Relaxed structures from a DFT study of the (11-24)[1-100] symmetric tilt grain boundary in hcp Hf

They can include metastable forms and reference structures, such as a clean host or a free molecule. Learned potentials proposed many of the starting structures, and made any amorphous part.

One form of the boundary (Hf56), relaxed in r2SCAN:
{"group": "Pnna", "cell": {"a": 8.148, "b": 28.005, "c": 5.54}, "sites": [["Hf", "4c", 0.25, 0, 0.8485], ["Hf", "4d", 0.1285, 0.75, 0.25], ["Hf", "8e", 0.0523, 0.1922, 0.3474], ["Hf", "8e", 0.0659, 0.078, 0.1662], ["Hf", "8e", 0.0962, 0.5317, 0.1792], ["Hf", "8e", 0.121, 0.6401, 0.2879], ["Hf", "8e", 0.1947, 0.2, 0.8453], ["Hf", "8e", 0.2132, 0.1001, 0.6552]]}

One form of the boundary (Hf56), relaxed in r2SCAN:
{"group": "Pnna", "cell": {"a": 8.148, "b": 28.006, "c": 5.54}, "sites": [["Hf", "4c", 0.25, 0, 0.8485], ["Hf", "4d", 0.1285, 0.75, 0.25], ["Hf", "8e", 0.0522, 0.1922, 0.3474], ["Hf", "8e", 0.0658, 0.078, 0.1662], ["Hf", "8e", 0.0962, 0.5317, 0.1792], ["Hf", "8e", 0.121, 0.6401, 0.2879], ["Hf", "8e", 0.1946, 0.2, 0.8453], ["Hf", "8e", 0.2132, 0.1001, 0.6552]]}

One form of the boundary (Hf52), relaxed in r2SCAN:
{"group": "Pbcn", "cell": {"a": 5.54, "b": 8.148, "c": 26.125}, "sites": [["Hf", "4c", 0, 0.2847, 0.25], ["Hf", "8d", 0.051, 0.2939, 0.1313], ["Hf", "8d", 0.0762, 0.0178, 0.5613], ["Hf", "8d", 0.0857, 0.3249, 0.482], ["Hf", "8d", 0.0882, 0.3659, 0.9086], ["Hf", "8d", 0.0962, 0.3925, 0.6975], ["Hf", "8d", 0.0975, 0.0348, 0.8132]]}

One form of the boundary (Hf60), relaxed in r2SCAN:
60
Lattice="5.54 0 0 0 8.1479 0 0 0 30.117" pbc="T T T"
Hf 3.649 0.589 1.493
Hf 4.661 3.485 1.493
Hf 1.891 4.663 1.493
Hf 0.879 7.559 1.493
Hf 1.385 2.037 2.999
Hf 4.155 6.111 2.999
Hf 4.661 0.589 4.505
Hf 3.649 3.485 4.505
Hf 0.879 4.663 4.505
Hf 1.891 7.559 4.505
Hf 1.385 2.037 6.011
Hf 4.155 6.111 6.011
Hf 3.649 0.589 7.516
Hf 4.661 3.485 7.516
Hf 1.891 4.663 7.516
Hf 0.879 7.559 7.516
Hf 1.385 2.037 9.022
Hf 4.155 6.111 9.022
Hf 4.661 0.589 10.528
Hf 3.649 3.485 10.528
Hf 0.879 4.663 10.528
Hf 1.891 7.559 10.528
Hf 1.385 2.037 12.034
Hf 4.155 6.111 12.034
Hf 3.649 0.589 13.54
Hf 4.661 3.485 13.54
Hf 1.891 4.663 13.54
Hf 0.879 7.559 13.54
Hf 1.385 2.037 15.046
Hf 4.155 6.111 15.046
Hf 4.661 0.589 16.552
Hf 3.649 3.485 16.552
Hf 0.879 4.663 16.552
Hf 1.891 7.559 16.552
Hf 1.385 2.037 18.057
Hf 4.155 6.111 18.057
Hf 3.649 0.589 19.563
Hf 4.661 3.485 19.563
Hf 1.891 4.663 19.563
Hf 0.879 7.559 19.563
Hf 1.385 2.037 21.069
Hf 4.155 6.111 21.069
Hf 4.661 0.589 22.575
Hf 3.649 3.485 22.575
Hf 0.879 4.663 22.575
Hf 1.891 7.559 22.575
Hf 1.385 2.037 24.081
Hf 4.155 6.111 24.081
Hf 3.649 0.589 25.587
Hf 4.661 3.485 25.587
Hf 1.891 4.663 25.587
Hf 0.879 7.559 25.587
Hf 1.385 2.037 27.092
Hf 4.155 6.111 27.092
Hf 4.661 0.589 28.598
Hf 3.649 3.485 28.598
Hf 0.879 4.663 28.598
Hf 1.891 7.559 28.598
Hf 1.385 2.037 30.104
Hf 4.155 6.111 30.104

One form of the boundary (Hf52), relaxed in r2SCAN:
{"group": "Pbcn", "cell": {"a": 5.54, "b": 8.148, "c": 26.125}, "sites": [["Hf", "4c", 0, 0.2153, 0.75], ["Hf", "8d", 0.0511, 0.2061, 0.6313], ["Hf", "8d", 0.0762, 0.4822, 0.0613], ["Hf", "8d", 0.0857, 0.1751, 0.982], ["Hf", "8d", 0.0882, 0.1341, 0.4086], ["Hf", "8d", 0.0962, 0.1075, 0.1975], ["Hf", "8d", 0.0975, 0.4652, 0.3133]]}

The cleaved cell (Hf56, net moment 1.6 μB), relaxed in r2SCAN:
56
Lattice="5.54 0 0 0 8.1479 0 0 0 41.0055" pbc="T T F"
Hf 5.216 5.341 6.539
Hf 2.263 4.007 7.251
Hf 5.099 2.803 8.095
Hf 3.11 6.72 8.138
Hf 2.362 1.534 9.206
Hf 0.562 5.499 9.251
Hf 5.058 0.223 10.02
Hf 3.314 4.298 10.055
Hf 0.48 2.959 11.042
Hf 2.396 7.181 11.087
Hf 3.298 1.801 12.09
Hf 5.124 5.852 12.132
Hf 0.476 0.527 13.028
Hf 2.332 4.633 13.061
Hf 5.138 3.362 14.066
Hf 3.259 7.412 14.065
Hf 2.333 2.089 15.058
Hf 0.505 6.177 15.055
Hf 5.11 0.853 16.029
Hf 3.26 4.912 16.029
Hf 0.497 3.661 17.04
Hf 2.349 7.739 17.044
Hf 3.268 2.415 18.024
Hf 5.105 6.482 18.022
Hf 0.489 1.155 19.011
Hf 2.346 5.233 19.014
Hf 5.111 3.976 20.013
Hf 3.267 8.049 20.013
Hf 2.341 2.724 20.993
Hf 0.497 6.799 20.992
Hf 5.116 1.466 21.991
Hf 3.259 5.544 21.994
Hf 2.335 0.217 22.983
Hf 0.498 4.284 22.982
Hf 3.267 3.038 23.965
Hf 5.119 7.108 23.962
Hf 0.49 1.788 24.976
Hf 2.34 5.846 24.976
Hf 5.103 4.61 25.947
Hf 3.275 0.523 25.951
Hf 2.368 3.337 26.94
Hf 0.489 7.435 26.94
Hf 5.102 2.067 27.945
Hf 3.245 6.172 27.977
Hf 2.354 0.847 28.874
Hf 0.528 4.899 28.915
Hf 5.166 7.666 29.919
Hf 3.25 3.741 29.964
Hf 0.544 2.401 30.951
Hf 2.288 6.476 30.985
Hf 3.332 1.2 31.754
Hf 5.132 5.165 31.8
Hf 2.329 3.897 32.91
Hf 0.34 8.127 32.867
Hf 5.033 2.692 33.755
Hf 2.446 1.358 34.467

The cleaved cell (Hf56, net moment 1.8 μB), relaxed in r2SCAN:
56
Lattice="5.54 0 0 0 8.1479 0 0 0 41.0055" pbc="T T F"
Hf 0.495 0.376 7.159
Hf 2.277 4.45 7.159
Hf 5.097 3.215 8.171
Hf 3.215 7.288 8.171
Hf 2.265 1.973 8.949
Hf 0.507 6.047 8.949
Hf 5.094 0.688 9.976
Hf 3.218 4.762 9.976
Hf 0.481 3.514 11.039
Hf 2.291 7.588 11.039
Hf 3.23 2.274 11.978
Hf 5.081 6.348 11.978
Hf 0.437 1.003 13.003
Hf 2.335 5.077 13.003
Hf 5.055 3.821 13.987
Hf 3.257 7.895 13.987
Hf 2.321 2.576 14.927
Hf 0.451 6.65 14.927
Hf 5.096 1.309 16.02
Hf 3.216 5.383 16.02
Hf 2.263 0.057 16.918
Hf 0.509 4.131 16.918
Hf 3.176 2.88 17.895
Hf 5.136 6.954 17.895
Hf 0.461 1.579 19.095
Hf 2.311 5.653 19.095
Hf 3.28 0.36 19.788
Hf 5.032 4.434 19.788
Hf 2.514 3.111 20.887
Hf 0.258 7.185 20.887
Hf 5.022 1.722 22.294
Hf 3.29 5.796 22.294
Hf 2.252 0.551 22.61
Hf 0.519 4.625 22.61
Hf 2.817 3.199 23.945
Hf 5.495 7.273 23.945
Hf 3.307 0.587 25.412
Hf 5.005 4.66 25.412
Hf 0.554 1.741 25.521
Hf 2.218 5.815 25.521
Hf 2.915 3.181 27.029
Hf 5.397 7.255 27.029
Hf 2.287 0.487 28.221
Hf 0.485 4.561 28.221
Hf 5.082 1.696 28.73
Hf 3.23 5.769 28.73
Hf 2.401 2.999 30.032
Hf 0.371 7.072 30.032
Hf 3.285 0.16 31.1
Hf 5.027 4.234 31.1
Hf 0.514 1.411 31.976
Hf 2.258 5.485 31.976
Hf 3.211 2.692 32.917
Hf 5.101 6.766 32.917
Hf 0.546 3.888 33.846
Hf 2.226 7.962 33.846

The cleaved cell (Hf56, net moment 3.1 μB), relaxed in r2SCAN under constraints:
56
Lattice="5.54 0 0 0 8.1479 0 0 0 41.0055" pbc="T T F"
Hf 5.09 0.932 7.183
Hf 3.219 5.006 7.183
Hf 0.465 3.758 8.194
Hf 2.305 7.832 8.194
Hf 3.254 2.538 8.921
Hf 5.056 6.612 8.921
Hf 0.424 1.245 10.041
Hf 2.346 5.319 10.041
Hf 3.316 0 11.023
Hf 4.994 4.074 11.023
Hf 2.378 2.821 11.911
Hf 0.392 6.894 11.911
Hf 5.076 1.5 13.207
Hf 3.234 5.574 13.207
Hf 2.245 0.3 13.825
Hf 0.525 4.374 13.825
Hf 2.98 3.023 14.947
Hf 5.33 7.097 14.947
Hf 0.539 1.611 16.405
Hf 2.231 5.685 16.405
Hf 3.298 0.451 16.623
Hf 5.012 4.525 16.623
Hf 2.77 3.084 18.024
Hf 0 7.158 18.024
Hf 2.242 0.451 19.425
Hf 0.528 4.525 19.425
Hf 5.001 1.611 19.643
Hf 3.309 5.685 19.643
Hf 2.56 3.023 21.101
Hf 0.21 7.097 21.101
Hf 3.295 0.3 22.223
Hf 5.015 4.374 22.223
Hf 0.464 1.5 22.841
Hf 2.306 5.574 22.841
Hf 3.162 2.821 24.137
Hf 5.148 6.894 24.137
Hf 2.224 0 25.025
Hf 0.546 4.074 25.025
Hf 5.1 1.255 25.958
Hf 3.21 5.329 25.958
Hf 2.314 2.525 27.055
Hf 0.456 6.599 27.055
Hf 5.07 3.765 27.983
Hf 3.24 7.839 27.983
Hf 0.44 0.968 28.974
Hf 2.33 5.042 28.974
Hf 3.25 2.209 29.976
Hf 5.06 6.283 29.976
Hf 0.463 3.443 31.001
Hf 2.307 7.517 31.001
Hf 5.051 0.644 32.038
Hf 3.259 4.718 32.038
Hf 2.325 1.891 32.837
Hf 0.445 5.965 32.837
Hf 5.064 3.125 33.822
Hf 3.246 7.199 33.822

The cleaved cell (Hf56, net moment 2.9 μB), relaxed in r2SCAN under constraints:
56
Lattice="5.54 0 0 0 8.1479 0 0 0 41.0055" pbc="T T F"
Hf 5.045 3.42 7.188
Hf 3.265 7.494 7.188
Hf 2.316 2.198 8.126
Hf 0.454 6.272 8.126
Hf 5.061 0.939 8.971
Hf 3.249 5.013 8.971
Hf 0.5 3.736 9.996
Hf 2.27 7.81 9.996
Hf 3.246 2.521 10.975
Hf 5.064 6.595 10.975
Hf 0.431 1.27 12.078
Hf 2.339 5.344 12.078
Hf 3.316 0 12.987
Hf 4.994 4.074 12.987
Hf 2.378 2.821 13.875
Hf 0.392 6.894 13.875
Hf 5.076 1.5 15.171
Hf 3.234 5.574 15.171
Hf 2.245 0.3 15.789
Hf 0.525 4.374 15.789
Hf 2.98 3.023 16.911
Hf 5.33 7.097 16.911
Hf 0.539 1.611 18.369
Hf 2.231 5.685 18.369
Hf 3.298 0.451 18.587
Hf 5.012 4.525 18.587
Hf 2.77 3.084 19.988
Hf 0 7.158 19.988
Hf 2.242 0.451 21.389
Hf 0.528 4.525 21.389
Hf 5.001 1.611 21.607
Hf 3.309 5.685 21.607
Hf 2.56 3.023 23.065
Hf 0.21 7.097 23.065
Hf 3.295 0.3 24.187
Hf 5.015 4.374 24.187
Hf 0.464 1.5 24.805
Hf 2.306 5.574 24.805
Hf 3.162 2.821 26.101
Hf 5.148 6.894 26.101
Hf 2.224 0 26.989
Hf 0.546 4.074 26.989
Hf 5.118 1.258 27.907
Hf 3.191 5.332 27.907
Hf 2.307 2.539 29.03
Hf 0.463 6.613 29.03
Hf 5.037 3.763 29.901
Hf 3.273 7.837 29.901
Hf 0.412 0.955 30.981
Hf 2.358 5.029 30.981
Hf 3.264 2.242 32.038
Hf 5.045 6.316 32.038
Hf 0.439 3.469 32.771
Hf 2.331 7.543 32.771
Hf 5.084 0.643 33.818
Hf 3.226 4.717 33.818
